Relaxed structures from a DFT study of an adatom of S on the S face on free-standing monolayer WSSe (Janus 2H)

They can include metastable forms and reference structures, such as a clean host or a free molecule. Learned potentials proposed many of the starting structures, and made any amorphous part.

A slab (S37Se36W36, charge -1, net moment 1 μB), relaxed in HSE06:
109
Lattice="19.3317 0 0 -9.6658 16.7417 0 0 0 19" pbc="T T F"
Se 0.004 1.855 6.923
Se 3.219 1.852 6.925
Se 6.444 1.86 6.928
Se 9.666 1.86 6.93
Se 12.889 1.86 6.93
Se 16.111 1.859 6.928
Se -1.608 4.648 6.931
Se 1.611 4.644 6.931
Se 4.83 4.648 6.93
Se 14.499 4.649 6.93
Se 8.055 4.65 6.929
Se 11.277 4.65 6.93
Se -3.221 7.441 6.932
Se 0.001 7.44 6.934
Se 3.222 7.44 6.933
Se 6.443 7.441 6.932
Se 9.666 7.441 6.929
Se 12.888 7.441 6.93
Se -4.834 10.235 6.93
Se -1.611 10.231 6.934
Se 1.611 10.231 6.934
Se 4.833 10.231 6.933
Se 8.055 10.234 6.93
Se 11.277 10.231 6.928
Se -6.447 13.028 6.923
Se -3.227 13.024 6.93
Se 0 13.021 6.934
Se 3.223 13.021 6.934
Se 6.449 13.024 6.931
Se 9.671 13.028 6.925
Se -8.058 15.812 6.85
Se -4.841 15.813 6.924
Se -1.615 15.81 6.93
Se 1.611 15.811 6.932
Se 4.836 15.81 6.931
Se 8.062 15.811 6.923
W 6.447 0.007 8.623
W 9.664 -0.001 8.623
W 12.889 -0.001 8.624
W 16.109 0.005 8.623
W 1.611 2.784 8.62
W 4.842 2.79 8.623
W 8.055 2.79 8.622
W 11.277 2.79 8.623
W 14.5 2.789 8.623
W 17.716 2.788 8.623
W -3.22 5.58 8.624
W 0.002 5.578 8.625
W 3.22 5.578 8.625
W 6.442 5.58 8.623
W 9.666 5.581 8.622
W 12.888 5.58 8.623
W -4.833 8.373 8.624
W -1.611 8.371 8.626
W 1.611 8.371 8.627
W 4.833 8.371 8.626
W 8.055 8.373 8.623
W 11.277 8.371 8.622
W -3.223 11.164 8.625
W 0 11.161 8.627
W 3.222 11.161 8.627
W 6.445 11.164 8.625
W 9.669 11.155 8.623
W 12.883 11.157 8.623
W -8.053 14.007 8.614
W -4.838 13.954 8.62
W -1.614 13.951 8.625
W 1.611 13.951 8.626
W 4.836 13.951 8.625
W 8.06 13.954 8.62
W -9.621 16.717 8.613
W -6.496 16.71 8.615
S 0.002 1.846 10.142
S 3.222 1.845 10.14
S 6.446 1.861 10.15
S 9.666 1.86 10.149
S 12.889 1.86 10.149
S 16.11 1.86 10.15
S 14.499 4.65 10.149
S 8.055 4.65 10.148
S 11.277 4.65 10.148
S 6.445 7.44 10.15
S 9.666 7.441 10.148
S 12.888 7.441 10.149
S 11.277 10.23 10.149
S -6.455 13.029 10.142
S -3.23 13.026 10.15
S 9.678 13.029 10.14
S -4.845 15.818 10.141
S 8.068 15.817 10.142
S -1.61 4.647 10.15
S 1.611 4.641 10.15
S 4.832 4.648 10.151
S -3.222 7.44 10.15
S 0 7.439 10.152
S 3.222 7.439 10.152
S -4.835 10.234 10.15
S -1.612 10.232 10.152
S 1.611 10.231 10.153
S 4.834 10.232 10.152
S 8.057 10.233 10.151
S -0.001 13.022 10.152
S 3.224 13.022 10.152
S 6.452 13.025 10.15
S -8.057 15.811 10.185
S -1.614 15.812 10.151
S 1.611 15.812 10.15
S 4.836 15.812 10.151
S -8.065 15.811 12.15

A slab (S37Se36W36, charge -2), relaxed in HSE06:
109
Lattice="19.3317 0 0 -9.6658 16.7417 0 0 0 19" pbc="T T F"
Se -8.057 15.811 6.748
Se 0.002 1.832 6.924
Se 3.221 1.83 6.926
Se 6.448 1.862 6.911
Se 9.666 1.859 6.909
Se 12.889 1.859 6.909
Se 16.107 1.861 6.911
Se -1.604 4.643 6.912
Se 1.611 4.629 6.917
Se 4.826 4.643 6.911
Se 8.054 4.651 6.909
Se 11.277 4.65 6.909
Se 14.5 4.651 6.909
Se -3.22 7.442 6.913
Se 0.001 7.436 6.917
Se 3.221 7.436 6.917
Se 6.442 7.441 6.912
Se 9.665 7.441 6.909
Se 12.889 7.441 6.909
Se -4.836 10.241 6.911
Se -1.615 10.235 6.917
Se 1.611 10.231 6.916
Se 4.836 10.234 6.917
Se 8.057 10.24 6.911
Se 11.277 10.227 6.911
Se -6.468 13.037 6.924
Se -3.241 13.032 6.917
Se -0.005 13.023 6.917
Se 3.227 13.022 6.917
Se 6.462 13.032 6.917
Se 9.691 13.037 6.926
Se -4.86 15.826 6.925
Se -1.621 15.809 6.911
Se 1.611 15.81 6.913
Se 4.843 15.809 6.911
Se 8.081 15.824 6.925
W 6.46 0.021 8.61
W 16.096 0.019 8.61
W 1.611 2.777 8.611
W 4.859 2.794 8.61
W 8.058 2.792 8.603
W 11.277 2.789 8.601
W 14.497 2.791 8.603
W 17.697 2.792 8.61
W -3.217 5.58 8.603
W 0.004 5.573 8.609
W 3.219 5.573 8.608
W 6.439 5.58 8.603
W 9.665 5.581 8.601
W 12.889 5.581 8.601
W -4.831 8.375 8.603
W -1.611 8.371 8.606
W 1.611 8.37 8.608
W 4.833 8.371 8.606
W 8.053 8.375 8.603
W 11.277 8.368 8.603
W 9.675 11.138 8.61
W 12.878 11.139 8.61
W -3.226 11.168 8.608
W 0 11.161 8.608
W 3.222 11.161 8.608
W 6.448 11.168 8.608
W -4.844 13.958 8.611
W -1.619 13.952 8.608
W 1.611 13.951 8.606
W 4.841 13.951 8.608
W 8.066 13.957 8.611
W -8.054 14.096 8.612
W -9.543 16.671 8.612
W -6.573 16.667 8.613
W -0.003 16.737 8.603
W 3.225 16.737 8.603
S -0.006 1.832 10.122
S 3.23 1.83 10.121
S 6.456 1.867 10.136
S 9.668 1.859 10.127
S 12.886 1.859 10.128
S 16.099 1.866 10.136
S -1.61 4.649 10.136
S 1.611 4.635 10.136
S 4.833 4.65 10.137
S 8.055 4.653 10.127
S 11.277 4.65 10.125
S 14.499 4.653 10.128
S -3.222 7.441 10.13
S 0.001 7.438 10.132
S 3.222 7.438 10.132
S 6.444 7.441 10.13
S 9.664 7.44 10.127
S 12.89 7.44 10.127
S -4.834 10.232 10.136
S -1.613 10.233 10.132
S 1.611 10.231 10.133
S 4.835 10.233 10.132
S 8.055 10.232 10.137
S 11.277 10.218 10.136
S -6.472 13.03 10.122
S -3.235 13.029 10.136
S -0.003 13.022 10.132
S 3.225 13.022 10.132
S 6.457 13.028 10.136
S 9.694 13.03 10.121
S -4.855 15.833 10.121
S -1.612 15.812 10.137
S 1.611 15.811 10.13
S 4.834 15.812 10.136
S 8.076 15.831 10.122
S -8.057 15.811 10.271
S -8.062 15.81 12.252

A slab (S37Se36W36, charge +1, net moment 1 μB), relaxed in rev-vdW-DF2:
109
Lattice="19.4273 0 0 -9.7137 16.8245 0 0 0 19" pbc="T T F"
Se -0.002 1.88 6.923
Se 3.24 1.885 6.92
Se 6.479 1.872 6.931
Se 9.716 1.87 6.934
Se 12.95 1.871 6.934
Se 16.189 1.872 6.934
Se -1.621 4.678 6.935
Se 1.618 4.677 6.938
Se 4.859 4.677 6.935
Se 8.096 4.675 6.934
Se 11.334 4.675 6.933
Se 14.57 4.674 6.935
Se -3.237 7.478 6.936
Se 0 7.478 6.938
Se 3.237 7.479 6.936
Se 6.476 7.478 6.934
Se 9.715 7.476 6.934
Se 12.952 7.477 6.935
Se -4.854 10.277 6.935
Se -1.619 10.281 6.938
Se 1.619 10.282 6.937
Se 4.855 10.28 6.935
Se 8.092 10.277 6.933
Se 11.334 10.28 6.934
Se -6.468 13.079 6.922
Se -3.235 13.083 6.937
Se 0.001 13.084 6.936
Se 3.235 13.085 6.934
Se 6.474 13.085 6.937
Se 9.704 13.074 6.916
Se -4.842 15.883 6.92
Se -1.615 15.89 6.935
Se 1.62 15.89 6.934
Se 4.852 15.89 6.933
Se 8.081 15.887 6.916
Se -8.093 15.891 6.959
W 3.279 0.023 8.635
W 6.475 0.002 8.646
W 19.388 0.012 8.635
W -1.615 2.807 8.648
W 1.619 2.8 8.649
W 4.858 2.803 8.647
W 8.097 2.805 8.649
W 14.57 2.804 8.65
W 11.332 8.412 8.65
W -6.47 11.219 8.647
W 6.474 11.213 8.649
W 9.711 11.217 8.646
W -4.861 14.022 8.648
W 4.853 14.021 8.649
W 8.106 14.026 8.643
W 11.324 13.98 8.635
W 6.476 16.822 8.646
W 9.715 0 8.65
W 12.951 0.002 8.65
W 11.333 2.807 8.651
W -3.24 5.61 8.652
W -0.002 5.607 8.653
W 3.24 5.61 8.652
W 6.477 5.61 8.651
W 9.716 5.607 8.651
W 12.952 5.608 8.651
W -4.856 8.41 8.652
W -1.618 8.412 8.654
W 1.618 8.413 8.653
W 4.858 8.411 8.652
W 8.096 8.411 8.65
W -3.24 11.215 8.652
W 0 11.215 8.653
W 3.239 11.217 8.652
W -1.616 14.021 8.652
W 1.618 14.022 8.651
S -8.078 15.9 10.127
S -0.002 1.865 10.192
S 3.24 1.872 10.194
S 6.478 1.871 10.192
S 9.715 1.869 10.193
S 12.951 1.871 10.193
S 16.191 1.869 10.189
S -1.622 4.673 10.195
S 1.621 4.672 10.193
S 4.86 4.671 10.192
S 8.095 4.674 10.193
S 11.334 4.674 10.195
S 14.57 4.672 10.194
S -3.237 7.478 10.196
S 0 7.476 10.196
S 3.237 7.478 10.196
S 6.478 7.478 10.195
S 9.715 7.476 10.194
S 12.95 7.478 10.194
S -4.858 10.279 10.194
S -1.62 10.282 10.196
S 1.621 10.283 10.196
S 4.857 10.281 10.194
S 8.094 10.281 10.191
S 11.334 10.284 10.189
S -6.48 13.086 10.192
S -3.239 13.088 10.192
S 0.001 13.085 10.195
S 3.237 13.087 10.194
S 6.483 13.09 10.186
S 9.713 13.082 10.193
S -4.853 15.889 10.194
S -1.62 15.893 10.192
S 1.62 15.892 10.194
S 4.856 15.89 10.191
S 8.09 15.891 10.193
S -8.068 15.909 12.084

A slab (S37Se36W36), relaxed in rev-vdW-DF2:
109
Lattice="19.4273 0 0 -9.7137 16.8245 0 0 0 19" pbc="T T F"
Se -0.001 1.882 6.917
Se 3.241 1.884 6.916
Se 6.477 1.869 6.932
Se 9.715 1.87 6.933
Se 12.952 1.87 6.933
Se 16.19 1.87 6.933
Se -1.62 4.678 6.933
Se 1.619 4.675 6.935
Se 4.859 4.677 6.932
Se 8.096 4.673 6.933
Se 11.334 4.674 6.933
Se 14.571 4.675 6.933
Se -3.237 7.479 6.935
Se 0 7.479 6.936
Se 3.237 7.478 6.936
Se 6.474 7.477 6.935
Se 9.713 7.476 6.933
Se 12.952 7.478 6.933
Se -4.855 10.279 6.932
Se -1.618 10.283 6.936
Se 1.618 10.282 6.938
Se 4.854 10.281 6.935
Se 8.09 10.277 6.931
Se 11.331 10.281 6.932
Se -6.466 13.076 6.915
Se -3.236 13.085 6.935
Se 0 13.085 6.936
Se 3.236 13.085 6.935
Se 6.472 13.083 6.934
Se 9.701 13.075 6.915
Se -8.095 15.888 6.95
Se -4.844 15.885 6.915
Se -1.614 15.889 6.932
Se 1.619 15.889 6.935
Se 4.853 15.888 6.933
Se 8.082 15.884 6.917
W 3.268 0.018 8.628
W 9.714 0.001 8.648
W 12.952 0.001 8.648
W 19.397 0.016 8.63
W -1.614 2.807 8.644
W 1.62 2.797 8.642
W 4.853 2.806 8.643
W 8.096 2.804 8.647
W 11.334 2.804 8.648
W 14.571 2.805 8.647
W -3.238 5.609 8.648
W -0.001 5.609 8.649
W 3.24 5.608 8.648
W 6.477 5.607 8.648
W 9.715 5.608 8.648
W 12.952 5.609 8.648
W -4.858 8.412 8.648
W 4.856 8.412 8.65
W 8.095 8.41 8.648
W 11.332 8.412 8.647
W -6.473 11.219 8.643
W -3.239 11.216 8.649
W 6.475 11.213 8.648
W 9.707 11.217 8.643
W -4.864 14.023 8.641
W -1.618 14.022 8.649
W 4.855 14.021 8.648
W 8.099 14.022 8.642
W 11.332 13.983 8.628
W -3.239 16.82 8.643
W 6.476 16.82 8.643
W -1.618 8.413 8.65
W 1.619 8.412 8.651
W -0.001 11.217 8.652
W 3.237 11.216 8.651
W 1.619 14.02 8.65
S -8.094 15.887 10.129
S 0 1.865 10.186
S 3.239 1.865 10.186
S 6.474 1.868 10.184
S 9.714 1.87 10.189
S 12.953 1.87 10.189
S 16.192 1.868 10.184
S -1.619 4.673 10.189
S 1.62 4.667 10.186
S 4.859 4.672 10.189
S 8.096 4.672 10.189
S 11.333 4.674 10.189
S 14.571 4.674 10.189
S -3.239 7.478 10.19
S 0 7.476 10.192
S 3.238 7.476 10.191
S 6.476 7.476 10.19
S 9.714 7.477 10.189
S 12.95 7.478 10.189
S -4.859 10.282 10.188
S -1.621 10.283 10.192
S 1.618 10.282 10.192
S 4.857 10.281 10.192
S 8.094 10.28 10.189
S 11.331 10.284 10.184
S -6.48 13.086 10.186
S -3.244 13.09 10.185
S -0.001 13.087 10.192
S 3.238 13.086 10.192
S 6.48 13.087 10.185
S 9.715 13.085 10.185
S -4.86 15.892 10.185
S -1.62 15.892 10.188
S 1.619 15.891 10.19
S 4.857 15.89 10.188
S 8.096 15.891 10.185
S -8.095 15.89 12.085

A slab (S37Se36W36, charge -1, net moment 1 μB), relaxed in rev-vdW-DF2:
109
Lattice="19.4273 0 0 -9.7137 16.8245 0 0 0 19" pbc="T T F"
Se -8.095 15.89 6.843
Se 0.004 1.867 6.892
Se 3.235 1.867 6.893
Se 6.475 1.869 6.901
Se 9.713 1.87 6.899
Se 12.953 1.87 6.898
Se 16.191 1.869 6.901
Se -1.616 4.672 6.902
Se 1.619 4.668 6.904
Se 4.854 4.672 6.902
Se 8.095 4.672 6.899
Se 11.333 4.673 6.898
Se 14.57 4.672 6.899
Se -3.237 7.478 6.901
Se 0 7.478 6.903
Se 3.238 7.478 6.903
Se 6.475 7.478 6.901
Se 9.715 7.478 6.899
Se 12.95 7.478 6.899
Se -4.857 10.285 6.902
Se -1.618 10.282 6.903
Se 1.619 10.282 6.902
Se 4.857 10.281 6.903
Se 8.095 10.284 6.902
Se 11.333 10.283 6.901
Se -6.476 13.09 6.892
Se -3.243 13.089 6.903
Se 0 13.085 6.903
Se 3.238 13.085 6.903
Se 6.481 13.088 6.903
Se 9.714 13.09 6.893
Se -4.86 15.889 6.893
Se -1.621 15.888 6.902
Se 1.619 15.889 6.901
Se 4.859 15.888 6.902
Se 8.098 15.888 6.893
W 6.477 0.004 8.617
W 9.714 0 8.616
W 12.952 0 8.616
W 16.188 0.004 8.617
W 1.619 2.796 8.614
W 4.861 2.803 8.617
W 8.095 2.804 8.615
W 11.333 2.805 8.614
W 14.571 2.804 8.615
W 17.805 2.803 8.617
W -3.238 5.608 8.616
W 0.002 5.607 8.618
W 3.236 5.607 8.618
W 6.475 5.608 8.616
W 9.715 5.608 8.614
W 12.95 5.607 8.614
W -4.856 8.412 8.616
W -1.619 8.412 8.617
W 1.619 8.414 8.618
W 4.857 8.412 8.617
W 8.094 8.412 8.616
W 11.333 8.413 8.615
W -3.238 11.219 8.618
W 0.002 11.215 8.618
W 3.236 11.215 8.618
W 6.476 11.219 8.618
W 9.716 11.214 8.617
W 12.949 11.214 8.617
W -4.864 14.024 8.614
W -1.621 14.019 8.618
W 1.619 14.02 8.617
W 4.859 14.019 8.618
W 8.101 14.024 8.614
W -8.094 14.055 8.606
W -9.684 16.808 8.606
W -6.507 16.807 8.607
S 0 1.858 10.153
S 3.238 1.857 10.153
S 6.477 1.87 10.158
S 9.714 1.87 10.156
S 12.952 1.87 10.156
S 16.189 1.87 10.158
S -1.618 4.672 10.159
S 1.619 4.665 10.158
S 4.856 4.672 10.159
S 8.096 4.673 10.156
S 11.333 4.673 10.156
S 14.57 4.673 10.156
S -3.238 7.478 10.158
S 0 7.477 10.159
S 3.238 7.477 10.159
S 6.476 7.478 10.158
S 9.715 7.477 10.156
S 12.951 7.477 10.156
S -4.858 10.283 10.158
S -1.619 10.282 10.159
S 1.619 10.282 10.161
S 4.857 10.282 10.159
S 8.096 10.283 10.159
S 11.333 10.28 10.158
S -6.486 13.092 10.153
S -3.245 13.09 10.158
S 0 13.086 10.159
S 3.238 13.086 10.159
S 6.483 13.09 10.158
S 9.724 13.092 10.153
S -8.095 15.89 10.173
S -4.867 15.896 10.153
S -1.62 15.89 10.159
S 1.619 15.89 10.158
S 4.858 15.89 10.159
S 8.105 15.896 10.153
S -8.097 15.889 12.157

A slab (S37Se36W36, charge -2), relaxed in rev-vdW-DF2:
109
Lattice="19.4273 0 0 -9.7137 16.8245 0 0 0 19" pbc="T T F"
Se -8.095 15.888 6.731
Se 0.002 1.845 6.893
Se 3.237 1.846 6.893
Se 6.476 1.869 6.887
Se 9.712 1.87 6.882
Se 12.953 1.87 6.882
Se 16.19 1.869 6.887
Se -1.611 4.668 6.885
Se 1.619 4.654 6.891
Se 4.849 4.668 6.885
Se 8.095 4.672 6.882
Se 11.333 4.673 6.882
Se 14.571 4.672 6.882
Se -3.237 7.478 6.887
Se 0.001 7.474 6.889
Se 3.237 7.474 6.889
Se 6.475 7.478 6.887
Se 9.715 7.479 6.882
Se 12.95 7.479 6.882
Se -4.858 10.291 6.885
Se -1.621 10.284 6.889
Se 1.619 10.281 6.887
Se 4.859 10.284 6.889
Se 8.095 10.291 6.885
Se 11.333 10.284 6.887
Se -6.494 13.101 6.893
Se -3.254 13.096 6.891
Se -0.003 13.086 6.889
Se 3.241 13.086 6.889
Se 6.492 13.095 6.891
Se 9.732 13.1 6.893
Se -4.878 15.901 6.893
Se -1.626 15.886 6.884
Se 1.619 15.889 6.887
Se 4.865 15.886 6.884
Se 8.117 15.901 6.894
W 6.49 0.014 8.606
W 16.176 0.013 8.606
W 1.619 2.789 8.604
W 4.875 2.808 8.606
W 8.096 2.805 8.599
W 11.333 2.804 8.596
W 14.569 2.804 8.599
W 17.791 2.807 8.606
W -3.233 5.607 8.599
W 0.004 5.602 8.604
W 3.234 5.602 8.604
W 6.471 5.607 8.599
W 9.714 5.609 8.596
W 12.952 5.609 8.596
W -4.856 8.416 8.599
W -1.619 8.413 8.601
W 1.619 8.413 8.603
W 4.856 8.413 8.601
W 8.094 8.416 8.599
W 11.333 8.412 8.599
W -3.241 11.223 8.604
W 0.001 11.216 8.602
W 3.237 11.216 8.602
W 6.478 11.223 8.604
W 9.719 11.201 8.606
W 12.946 11.201 8.606
W -4.868 14.028 8.604
W -1.626 14.02 8.604
W 1.619 14.02 8.601
W 4.864 14.02 8.604
W 8.106 14.028 8.605
W -8.095 14.146 8.601
W -9.602 16.761 8.601
W -6.587 16.761 8.601
W -0.003 16.821 8.599
W 3.241 16.821 8.599
S -0.004 1.841 10.134
S 3.243 1.841 10.133
S 6.484 1.874 10.146
S 9.715 1.869 10.139
S 12.95 1.869 10.139
S 16.182 1.873 10.146
S -1.617 4.673 10.148
S 1.619 4.657 10.146
S 4.855 4.673 10.148
S 8.095 4.675 10.139
S 11.333 4.674 10.136
S 14.57 4.675 10.139
S -3.238 7.478 10.14
S 0.001 7.476 10.143
S 3.237 7.476 10.143
S 6.476 7.478 10.14
S 9.713 7.478 10.139
S 12.952 7.477 10.139
S -4.857 10.284 10.147
S -1.62 10.283 10.143
S 1.619 10.282 10.144
S 4.858 10.283 10.143
S 8.094 10.283 10.147
S 11.332 10.274 10.146
S -6.501 13.097 10.133
S -3.251 13.094 10.146
S -0.002 13.086 10.143
S 3.24 13.086 10.142
S 6.488 13.093 10.146
S 9.739 13.096 10.133
S -4.879 15.909 10.132
S -1.619 15.888 10.148
S 1.619 15.889 10.14
S 4.857 15.888 10.148
S 8.117 15.909 10.132
S -8.094 15.89 10.258
S -8.094 15.89 12.269
